Relaxed structures: Ti2AlC on CdSe(000-1)

The contact is strained to fit the semiconductor's face, in one or more orientations, and the learned potential PET-MAD chose the terminations. DFT then relaxed each cell, with the semiconductor's middle held.

A periodic cell with two interfaces (Al27C36Cd27Se34Ti73), relaxed in r2SCAN:
197
Lattice="8.6923 0 0 4.3461 7.5277 0 1.8703 2.7491 51.7364" pbc="T T T"
Cd 2.173 1.255 1.332
Cd 6.519 1.255 1.332
Cd 4.346 5.019 1.332
Cd 8.692 5.019 1.332
Se 6.519 3.764 2.212
Se 10.865 3.764 2.212
Se 8.692 7.528 2.212
Se 13.038 7.528 2.212
Cd 6.519 3.764 4.877
Cd 10.865 3.764 4.877
Cd 8.692 7.528 4.877
Cd 13.038 7.528 4.877
Se 2.173 1.255 5.757
Se 6.519 1.255 5.757
Se 4.346 5.019 5.757
Se 8.692 5.019 5.757
Cd 6.653 1.184 8.394
Cd 2.254 1.388 8.412
Cd 4.275 5.006 8.415
Cd 8.501 4.987 8.403
Se 8.753 7.522 9.138
Se 6.361 3.643 9.344
Se 10.719 3.874 9.343
Se 4.526 7.511 9.302
Cd 9.58 7.511 11.689
Ti 5.433 7.536 11.808
Cd 5.591 3.234 11.911
Cd 9.918 4.25 11.914
Se 2.813 1.731 12.321
Se 7.148 5.764 12.339
Se 8.088 1.748 12.361
Se 3.769 5.764 12.405
Ti 5.5 5.011 14.333
Ti 9.839 2.447 14.354
Ti 4.069 2.455 14.377
Ti 6.927 2.452 14.433
Ti 8.428 4.989 14.388
Ti 11.252 4.981 14.43
Ti 6.94 7.496 14.376
Ti 9.863 7.483 14.448
Ti 12.745 7.497 14.384
C 2.607 1.639 15.593
C 5.492 1.627 15.601
C 8.396 1.637 15.616
C 4.047 4.145 15.552
C 9.837 4.119 15.613
C 6.952 4.153 15.552
C 8.397 6.646 15.577
C 11.3 6.641 15.602
C 5.502 6.652 15.574
Ti 2.61 3.304 16.784
Ti 5.5 3.321 16.777
Ti 8.386 3.312 16.794
Ti 4.056 5.809 16.786
Ti 6.95 5.809 16.778
Ti 9.844 5.81 16.814
Ti 5.502 8.325 16.779
Ti 8.394 8.317 16.799
Ti 11.295 8.322 16.814
Al 4.055 2.473 19.099
Al 6.948 2.474 19.104
Al 9.849 2.473 19.098
Al 5.505 4.982 19.097
Al 8.396 4.982 19.105
Al 11.302 4.978 19.104
Al 6.948 7.487 19.101
Al 9.845 7.487 19.11
Al 12.749 7.488 19.102
Ti 2.603 3.304 21.423
Ti 5.498 3.304 21.424
Ti 8.398 3.304 21.423
Ti 4.052 5.814 21.421
Ti 6.947 5.814 21.421
Ti 9.846 5.812 21.426
Ti 5.5 8.322 21.422
Ti 8.397 8.323 21.422
Ti 11.294 8.322 21.424
C 2.602 1.631 22.617
C 5.499 1.631 22.618
C 8.397 1.631 22.617
C 4.051 4.141 22.617
C 6.947 4.141 22.616
C 9.846 4.14 22.619
C 8.396 6.65 22.616
C 11.294 6.65 22.618
C 5.499 6.65 22.619
Ti 4.049 2.468 23.809
Ti 6.948 2.468 23.809
Ti 9.845 2.467 23.811
Ti 5.499 4.976 23.81
Ti 8.396 4.977 23.809
Ti 11.294 4.977 23.809
Ti 6.948 7.486 23.81
Ti 9.845 7.486 23.81
Ti 12.742 7.486 23.81
Al 2.597 3.303 26.13
Al 5.495 3.303 26.131
Al 8.391 3.302 26.131
Al 4.046 5.812 26.131
Al 6.943 5.813 26.131
Al 9.841 5.811 26.131
Al 5.495 8.32 26.131
Al 8.392 8.32 26.131
Al 11.289 8.321 26.131
Ti 4.047 2.467 28.453
Ti 6.945 2.467 28.454
Ti 9.843 2.466 28.452
Ti 5.496 4.976 28.453
Ti 8.393 4.976 28.453
Ti 11.291 4.976 28.453
Ti 6.945 7.486 28.453
Ti 9.843 7.485 28.453
Ti 12.74 7.485 28.452
C 2.599 1.631 29.646
C 5.497 1.631 29.645
C 8.395 1.631 29.645
C 4.048 4.14 29.646
C 6.946 4.14 29.647
C 9.843 4.139 29.645
C 5.496 6.649 29.645
C 8.394 6.65 29.645
C 11.292 6.649 29.646
Ti 2.599 3.304 30.84
Ti 5.496 3.304 30.838
Ti 8.395 3.304 30.839
Ti 4.048 5.812 30.839
Ti 6.945 5.814 30.84
Ti 9.842 5.812 30.838
Ti 5.497 8.321 30.838
Ti 8.394 8.323 30.839
Ti 11.292 8.322 30.838
Al 4.051 2.479 33.17
Al 6.944 2.472 33.166
Al 9.849 2.471 33.167
Al 5.501 4.985 33.175
Al 8.395 4.986 33.171
Al 11.294 4.984 33.178
Al 6.954 7.479 33.155
Al 9.84 7.477 33.155
Al 12.744 7.474 33.157
Ti 5.507 8.29 35.447
Ti 11.285 8.292 35.445
Ti 2.595 3.325 35.492
Ti 5.498 3.329 35.487
Ti 8.394 3.324 35.465
Ti 4.05 5.805 35.509
Ti 6.949 5.815 35.491
Ti 9.84 5.815 35.497
Ti 8.395 8.316 35.453
C 12.741 9.136 36.583
C 6.939 9.167 36.628
C 9.85 9.166 36.622
C 6.95 4.147 36.709
C 9.836 4.145 36.715
C 5.515 6.635 36.719
C 11.275 6.635 36.722
C 8.395 6.657 36.734
C 4.048 4.134 36.755
Ti 6.973 2.436 37.822
Ti 9.812 2.432 37.825
Ti 4.05 2.43 37.859
Ti 8.394 4.99 37.918
Ti 6.931 7.528 37.857
Ti 9.855 7.533 37.862
Ti 12.742 7.48 37.862
Ti 5.518 4.953 37.984
Ti 11.275 4.951 37.98
Se 2.493 2.887 39.791
Se 5.606 2.887 39.79
Se 12.742 9.094 39.757
Se 4.046 5.872 39.885
Se 6.981 6.058 39.901
Se 9.798 6.067 39.891
Cd 1.92 2.786 42.419
Cd 6.195 2.773 42.41
Cd 8.394 6.457 42.478
Cd 4.055 6.566 42.528
Se 8.398 3.949 43.289
Se 6.251 7.805 43.302
Se 10.542 7.795 43.301
Se 4.059 4.042 43.363
Cd 4.043 4.004 45.98
Cd 8.389 4.004 45.98
Cd 6.216 7.768 45.98
Cd 10.563 7.768 45.98
Se 1.87 2.749 46.86
Se 6.216 2.749 46.86
Se 4.043 6.513 46.86
Se 8.389 6.513 46.86
Cd 1.87 2.749 49.524
Cd 6.216 2.749 49.524
Cd 4.043 6.513 49.524
Cd 8.389 6.513 49.524
Se 4.043 4.004 50.404
Se 8.389 4.004 50.404
Se 6.216 7.768 50.404
Se 10.563 7.768 50.404
